Relaxed structures: Cd2SnSiAs4

The Cd and Sn atoms of Cd2SnSiAs4 were arranged in different patterns on the sites that they share. All patterns used one cell of 16 atoms with 6 of these sites, and the atoms and the lattice relaxed.

Cd2SnSiAs4 (C2), relaxed in r2SCAN (VASP):
{"group": "C2", "cell": {"a": 8.525, "b": 11.493, "c": 6.029, "beta": 134.98}, "sites": [["As", "4c", 0.227, 0.6334, 0.4969], ["As", "4c", 0.2302, 0.8666, 0.9573], ["Cd", "2a", 0, 0, 0], ["Cd", "2b", 0, 0.2499, 0.5], ["Si", "2b", 0, 0.7501, 0.5], ["Sn", "2a", 0, 0.5, 0]]}

Cd2SnSiAs4 (C2), relaxed in PBEsol (VASP):
{"group": "C2", "cell": {"a": 8.476, "b": 11.493, "c": 5.995, "beta": 134.97}, "sites": [["As", "4c", 0.2304, 0.6333, 0.5], ["As", "4c", 0.2306, 0.8667, 0.9612], ["Cd", "2a", 0, 0, 0], ["Cd", "2b", 0, 0.2499, 0.5], ["Si", "2b", 0, 0.7501, 0.5], ["Sn", "2a", 0, 0.5, 0]]}

Cd2SnSiAs4 (Fmm2), relaxed in r2SCAN (VASP):
{"group": "Fmm2", "cell": {"a": 8.247, "b": 8.262, "c": 12.269}, "sites": [["As", "8c", 0, 0.2289, 0.3682], ["As", "8d", 0.2285, 0, 0.1316], ["Cd", "8b", 0.25, 0.25, 0.0002], ["Si", "4a", 0, 0, 0.2502], ["Sn", "4a", 0, 0, 0.7499]]}

Cd2SnSiAs4 (Fmm2), relaxed in PBEsol (VASP):
{"group": "Fmm2", "cell": {"a": 8.247, "b": 8.264, "c": 12.143}, "sites": [["As", "8c", 0, 0.2292, 0.3697], ["As", "8d", 0.2287, 0, 0.13], ["Cd", "8b", 0.25, 0.25, 0.0002], ["Si", "4a", 0, 0, 0.2502], ["Sn", "4a", 0, 0, 0.7498]]}

Cd2SnSiAs4 (Ama2), relaxed in PBEsol (VASP):
{"group": "Ama2", "cell": {"a": 8.475, "b": 8.452, "c": 11.588}, "sites": [["As", "4b", 0.25, 0.0225, 0.1289], ["As", "4b", 0.25, 0.4846, 0.1369], ["As", "8c", 0.02, 0.2601, 0.3667], ["Cd", "4a", 0, 0, 0.0086], ["Cd", "4b", 0.25, 0.2667, 0.7514], ["Si", "4b", 0.25, 0.2376, 0.2492], ["Sn", "4a", 0, 0, 0.4916]]}

Cd2SnSiAs4 (Aem2), relaxed in PBEsol (VASP):
{"group": "Aem2", "cell": {"a": 8.468, "b": 8.455, "c": 11.591}, "sites": [["As", "4c", 0.0309, 0.25, 0.3654], ["As", "4c", 0.4921, 0.25, 0.3673], ["As", "8d", 0.2452, 0.0201, 0.1336], ["Cd", "4a", 0, 0, 0.4918], ["Cd", "4c", 0.2337, 0.25, 0.7492], ["Si", "4c", 0.2556, 0.25, 0.2509], ["Sn", "4b", 0.5, 0, 0.0083]]}
